Relaxed surfaces of Sr5GeTe3 (Cmcm)

Miller indices refer to the conventional cell with roughly a = 4.7 Å, b = 15.4 Å, c = 19.8 Å. A slab's termination, or an adsorbate's site, needn't be the most stable one. Unless it was free, the lattice is the bulk crystal's, which may come from another functional.

A (130) slab (8 Ge, 40 Sr and 24 Te atoms), relaxed in r2SCAN+rVV10:
72
Lattice="10.3898 0 0 0 19.0779 0 0 0 29.4383" pbc="T T F"
Sr 1.679 4.769 7.799
Ge 9.129 4.769 8.465
Te 3.194 2.065 8.842
Te 3.194 7.474 8.842
Sr 6.439 3.014 8.992
Sr 6.439 6.525 8.992
Sr 0.008 1.28 9.298
Sr 0.008 8.259 9.298
Te 7.311 0.021 9.441
Te 7.311 9.518 9.441
Sr 4.186 10.531 9.838
Sr 4.186 18.086 9.838
Te 1.054 11.547 10.056
Te 1.054 17.07 10.056
Sr 8.193 12.331 10.563
Sr 8.193 16.286 10.563
Ge 5.779 14.308 11.047
Sr 2.604 14.308 11.201
Sr 9.123 4.769 11.493
Ge 5.962 4.769 11.636
Sr 3.297 2.97 12.193
Sr 3.297 6.569 12.193
Te 0.119 1.94 12.481
Te 0.119 7.599 12.481
Sr 7.342 1.083 12.647
Sr 7.342 8.455 12.647
Te 4.235 0.018 12.973
Te 4.235 9.521 12.973
Sr 1.166 10.701 13.271
Sr 1.166 17.916 13.271
Te 8.394 11.498 13.668
Te 8.394 17.118 13.668
Sr 5.167 12.488 13.754
Sr 5.167 16.129 13.754
Ge 2.533 14.308 14.4
Sr 5.967 4.769 14.716
Sr 9.82 14.308 14.722
Ge 2.864 4.769 15.039
Sr 0.23 2.949 15.684
Sr 0.23 6.59 15.684
Te 7.393 1.96 15.77
Te 7.393 7.579 15.77
Sr 4.231 1.162 16.167
Sr 4.231 8.377 16.167
Te 1.162 9.557 16.465
Te 1.162 19.06 16.465
Sr 8.445 10.622 16.792
Sr 8.445 17.994 16.792
Te 5.278 11.478 16.957
Te 5.278 17.138 16.957
Sr 2.1 12.509 17.245
Sr 2.1 16.108 17.245
Ge 9.825 14.308 17.803
Sr 6.663 14.308 17.945
Sr 2.793 4.769 18.237
Ge 10.008 4.769 18.391
Sr 7.594 2.792 18.875
Sr 7.594 6.747 18.875
Te 4.343 2.008 19.382
Te 4.343 7.531 19.382
Sr 1.21 0.992 19.601
Sr 1.21 8.547 19.601
Te 8.475 9.56 19.997
Te 8.475 19.057 19.997
Sr 5.389 10.819 20.14
Sr 5.389 17.798 20.14
Sr 9.348 12.553 20.446
Sr 9.348 16.064 20.446
Te 2.203 11.604 20.597
Te 2.203 17.013 20.597
Ge 6.658 14.308 20.974
Sr 3.718 14.308 21.639

A (023) slab (6 Ge, 30 Sr and 18 Te atoms), relaxed in r2SCAN+rVV10 with the first 30 atoms held:
54
Lattice="4.6163 0 0 2.3081 30.0662 0 0 0 31.9462" pbc="T T F"
Te 4.616 25.957 12.248
Sr 4.616 18.837 12.292
Sr 2.308 7.044 12.615
Te 2.308 29.935 12.895
Sr 4.616 22.759 13.175
Te 2.308 3.846 13.542
Sr 2.308 10.965 13.499
Ge 4.616 8.663 13.945
Te 4.616 13.317 14.214
Sr 2.308 27.115 14.416
Sr 2.308 15.564 14.848
Sr 2.308 0.817 15.084
Te 4.616 17.895 15.353
Sr 4.616 4.906 15.622
Sr 2.308 20.226 15.857
Sr 2.308 8.674 16.29
Te 4.616 22.472 16.492
Ge 4.616 27.126 16.761
Te 4.616 1.877 17.163
Sr 2.308 24.824 17.207
Sr 4.616 13.03 17.53
Te 2.308 5.855 17.81
Sr 2.308 28.746 18.091
Sr 4.616 16.952 18.414
Te 4.616 9.833 18.457
Ge 2.308 14.65 18.86
Te 2.308 19.304 19.129
Sr 2.308 3.036 19.331
Sr 4.616 21.551 19.764
Sr 4.616 6.804 19.999
Sr 4.616 0.876 7.829
Sr 4.616 4.875 8.469
Te 2.308 27.754 8.678
Ge 2.308 2.556 9.096
Te 2.308 7.209 9.301
Sr 4.616 9.47 10.171
Te 2.308 11.827 10.34
Sr 2.308 24.922 10.3
Sr 4.616 28.93 10.647
Sr 4.616 14.187 11.059
Sr 4.616 2.682 11.421
Te 2.308 16.419 11.63
Ge 2.308 21.154 12.157
Te 2.308 23.906 20.404
Sr 4.616 26.248 20.502
Sr 2.308 10.873 20.619
Sr 4.616 14.439 21.044
Te 2.308 28.481 21.408
Ge 4.616 3.057 21.64
Te 2.308 7.778 22.137
Sr 2.308 0.696 22.195
Te 4.616 11.807 22.769
Sr 2.308 4.556 23.054
Sr 4.616 8.982 24.121

A (131) slab (8 Ge, 40 Sr and 24 Te atoms), relaxed in r2SCAN+rVV10 with the first 28 atoms held:
72
Lattice="10.3898 0 0 3.0765 19.3859 0 0 0 29.5572" pbc="T T F"
Te 8.473 6.943 12.409
Sr 5.353 7.961 12.905
Sr 10.246 1.968 13.122
Ge 7.146 1.911 13.441
Te 2.22 8.828 13.361
Sr 9.378 9.717 13.732
Sr 4.492 0.006 13.833
Te 4.337 18.43 13.87
Sr 11.594 17.457 13.994
Te 8.473 16.331 14.103
Sr 5.353 15.204 14.211
Te 12.61 14.232 14.336
Sr 9.378 13.27 14.373
Sr 4.492 3.559 14.474
Te 1.26 4.447 14.845
Ge 6.725 11.365 14.764
Sr 3.624 11.308 15.083
Sr 8.517 5.315 15.301
Te 5.397 6.332 15.796
Sr 2.277 7.35 16.292
Sr 7.17 1.357 16.509
Te 9.533 8.217 16.748
Ge 4.069 1.3 16.828
Sr 6.302 9.106 17.119
Sr 4.492 18.781 17.22
Te 11.65 17.819 17.257
Sr 8.517 16.846 17.381
Te 5.397 15.72 17.49
Sr 10.117 4.509 7.892
Te 7.226 5.783 8.079
Sr 4.282 6.756 8.699
Te 11.439 7.364 8.833
Sr 8.366 8.536 9.515
Sr 2.906 2.462 9.887
Te 5.192 9.583 9.96
Ge 10.247 2.456 10.12
Te 7.414 18.97 10.337
Sr 1.855 10.064 10.438
Sr 7.517 0.589 10.564
Te 11.542 16.957 10.622
Sr 4.278 18.027 10.649
Sr 8.447 15.784 10.848
Te 5.275 14.831 10.871
Sr 7.481 4.207 11.084
Sr 12.405 13.951 11.174
Ge 9.917 11.982 11.318
Te 4.283 5.037 11.437
Sr 6.76 11.958 11.642
Sr 1.157 5.89 11.892
Te 9.531 13.697 17.671
Sr 12.685 14.657 17.653
Sr 6.323 12.689 17.856
Ge 3.672 10.803 18.083
Sr 1.302 2.891 18.218
Sr 10.919 10.779 18.245
Te 8.506 3.89 18.298
Sr 5.457 4.879 18.687
Te 2.341 5.731 19.264
Sr 9.671 6.958 19.748
Sr 4.151 0.66 19.915
Ge 1.226 0.126 20.147
Te 6.472 7.665 20.264
Sr 3.24 8.578 20.333
Sr 11.912 18.296 20.448
Sr 5.355 16.482 20.735
Te 8.674 17.237 20.696
Sr 9.574 14.031 20.918
Sr 3.18 12.132 20.986
Te 12.663 15.172 20.95
Ge 10.949 10.119 21.192
Te 6.438 13.048 21.248
Sr 7.968 10.196 21.724

A (001) slab (4 Ge, 20 Sr and 12 Te atoms), relaxed in r2SCAN+rVV10:
36
Lattice="4.6163 0 0 0 15.4921 0 0 0 34.4779" pbc="T T F"
Sr 0 12.974 7.702
Ge 2.308 14.715 8.512
Sr 0 1.27 9.378
Sr 2.308 9.392 9.491
Te 2.308 3.521 10.353
Te 0 11.229 10.61
Sr 2.308 13.505 11.403
Sr 0 5.451 11.469
Te 2.308 7.741 12.261
Te 0 0.085 12.546
Sr 2.308 2.178 13.412
Sr 0 9.82 13.64
Te 0 4.265 14.522
Te 2.308 12.006 14.535
Sr 2.308 6.549 15.311
Sr 0 14.279 15.466
Ge 0 8.043 17.069
Sr 0 2.402 17.233
Sr 2.308 10.148 17.245
Ge 2.308 0.297 17.409
Sr 2.308 6.533 19.012
Sr 0 14.295 19.167
Te 0 4.26 19.943
Te 2.308 12.011 19.956
Sr 2.308 2.074 20.838
Sr 0 9.924 21.066
Te 2.308 7.831 21.932
Te 0 15.487 22.217
Sr 2.308 13.197 23.009
Sr 0 5.759 23.075
Te 2.308 3.483 23.868
Te 0 11.267 24.125
Sr 0 1.646 24.986
Sr 2.308 9.016 25.1
Ge 0 6.969 25.966
Sr 2.308 5.228 26.776
